Relaxed surfaces of SrSc4O6 (Cmcm)

Miller indices refer to the conventional cell with roughly a = 3.2 Å, b = 10.5 Å, c = 16.2 Å. A slab's termination, or an adsorbate's site, needn't be the most stable one. Unless it was free, the lattice is the bulk crystal's, which may come from another functional.

A (025) slab (48 O, 32 Sc and 8 Sr atoms), relaxed in r2SCAN with the first 35 atoms held:
88
Lattice="3.1615 0 0 1.5807 30.6386 0 0 0 26.2632" pbc="T T F"
Sc 1.581 17.306 11.412
O 3.161 18.847 11.481
Sr 1.581 14.059 11.64
Sc 1.581 20.412 11.63
Sc 1.581 2.456 11.701
Sc 3.161 5.306 11.762
Sc 1.581 8.024 11.846
O 3.161 21.984 11.804
Sc 3.161 10.874 11.906
Sc 1.581 23.556 11.977
Sr 1.581 29.909 11.967
O 3.161 25.121 12.126
Sc 1.581 26.662 12.195
O 3.161 28.023 12.635
O 3.161 3.46 12.718
O 1.581 0.854 12.942
O 1.581 6.143 13.092
O 3.161 8.886 13.172
O 1.581 11.629 13.252
O 1.581 16.918 13.401
O 3.161 14.312 13.625
O 1.581 20.388 13.709
Sc 3.161 21.749 14.148
O 1.581 23.29 14.217
Sc 3.161 6.899 14.437
Sr 3.161 18.502 14.376
Sc 3.161 24.855 14.366
Sc 1.581 9.749 14.497
O 1.581 26.427 14.54
Sc 3.161 12.467 14.582
Sc 1.581 15.317 14.642
Sr 1.581 3.714 14.703
Sc 3.161 27.999 14.713
Sc 1.581 0.467 14.931
O 1.581 29.564 14.862
O 1.581 30.492 8.027
O 1.581 2.674 8.211
O 1.581 8.212 8.214
O 1.581 11.831 8.19
O 3.161 5.45 8.315
Sr 3.161 9.79 8.717
Sc 3.161 12.953 8.705
Sc 1.581 0.754 8.812
O 1.581 14.599 8.78
Sc 1.581 6.511 8.943
Sc 3.161 3.601 8.97
Sc 3.161 16.068 8.955
Sc 1.581 28.686 8.977
O 1.581 17.554 9.209
Sc 3.161 19.126 9.272
O 1.581 20.621 9.337
Sr 3.161 25.456 9.285
Sc 3.161 22.078 9.659
O 1.581 23.554 9.745
O 3.161 29.568 10.003
O 1.581 27.007 10.224
O 3.161 1.73 10.401
O 1.581 4.391 10.538
O 3.161 7.084 10.675
O 3.161 12.497 10.666
O 1.581 9.872 10.936
O 3.161 15.946 10.954
O 3.161 1.831 15.386
O 1.581 7.901 15.408
O 3.161 5.274 15.676
O 3.161 10.689 15.669
O 1.581 13.375 15.814
O 3.161 16.035 15.93
O 3.161 21.429 16.155
O 1.581 18.791 16.382
O 3.161 24.874 16.591
Sc 1.581 26.354 16.696
O 3.161 27.801 17.009
O 1.581 0.227 17.139
Sr 1.581 23.017 17.067
Sc 1.581 29.293 17.068
Sc 3.161 19.81 17.342
Sc 3.161 1.712 17.384
Sc 1.581 11.268 17.399
Sc 3.161 14.173 17.384
Sc 1.581 16.975 17.437
O 1.581 3.179 17.561
Sc 3.161 4.826 17.638
Sr 3.161 7.99 17.626
O 3.161 12.325 18.036
O 1.581 9.567 18.128
O 1.581 15.109 18.143
O 1.581 5.947 18.152

A (112) slab (48 O, 32 Sc and 8 Sr atoms), relaxed in r2SCAN with the first 34 atoms held:
88
Lattice="5.4521 0 0 1.8332 17.1663 0 0 0 26.4381" pbc="T T F"
O 4.422 3.579 11.178
Sc 3.626 14.013 11.321
O 1.952 1.803 11.475
Sr 2.989 10.373 11.509
Sc 5.52 8.328 11.558
Sc 2.709 6.696 11.798
O 2.718 16.025 11.785
Sc 5.445 5.137 12.096
O 1.817 12.975 12.109
Sc 2.634 3.505 12.337
Sr 5.166 1.46 12.386
O 6.202 10.03 12.42
Sc 6.362 14.987 12.574
O 3.733 8.254 12.716
Sc 5.52 11.878 12.895
O 5.338 16.764 12.912
O 0.901 6.956 13.075
O 3.619 5.383 13.363
O 4.535 13.967 13.363
O 0.885 3.811 13.651
O 3.733 11.169 13.814
Sc 3.551 16.055 13.831
O 3.505 2.512 14.01
Sc 2.709 12.946 14.152
O 1.035 0.737 14.306
Sr 2.072 9.307 14.34
Sc 4.604 7.262 14.389
Sc 1.792 5.63 14.629
O 1.802 14.958 14.616
Sc 4.529 4.071 14.928
O 6.353 11.908 14.941
Sr 4.249 0.393 15.217
Sc 1.718 2.439 15.168
O 5.286 8.964 15.251
Sr 3.484 11.674 7.926
O 6.054 16.231 7.91
O 5.504 7.673 8.048
O 5.273 13.2 8.282
Sc 3.378 0.82 8.372
O 2.764 6.048 8.45
O 2.989 2.743 8.493
O 5.409 4.542 8.571
Sc 4.583 14.988 8.574
Sc 6.336 9.341 8.811
Sc 3.699 7.784 8.874
O 3.596 16.991 9.04
Sc 0.89 6.169 9.067
Sc 3.62 4.466 9.321
Sr 0.737 2.532 9.419
O 1.725 11.134 9.441
O 2.664 14.148 9.436
Sc 1.767 16.043 9.653
Sc 6.349 12.854 9.942
O 4.652 9.297 9.998
O 4.416 0.656 10.112
O 1.802 8.001 10.294
O 5.406 15.037 10.525
O 4.612 6.48 10.626
O 1.835 4.935 10.916
O 4.676 12.275 11.041
Sc 4.417 17.121 11.088
Sc 5.448 13.98 15.367
O 2.826 7.169 15.532
Sc 4.644 10.812 15.658
O 4.382 15.686 15.679
O 5.414 5.812 15.802
O 2.643 4.288 16.081
O 3.669 12.933 16.166
O 5.441 2.754 16.387
O 2.851 10.116 16.645
O 2.609 1.49 16.747
Sc 2.722 15.055 16.809
Sc 1.845 11.88 17.036
O 6.428 13.781 17.253
O 1.844 16.791 17.308
Sc 3.625 6.301 17.405
Sr 1.081 8.282 17.381
Sc 0.886 4.627 17.575
O 5.426 10.958 17.635
Sc 0.933 1.338 17.845
Sc 3.62 2.984 17.85
Sc 4.579 12.99 18.148
O 1.842 6.209 18.151
O 4.247 8.052 18.2
O 4.49 4.723 18.284
Sc 3.869 9.943 18.42
O 3.83 14.753 18.441
Sr 5.561 16.317 18.938
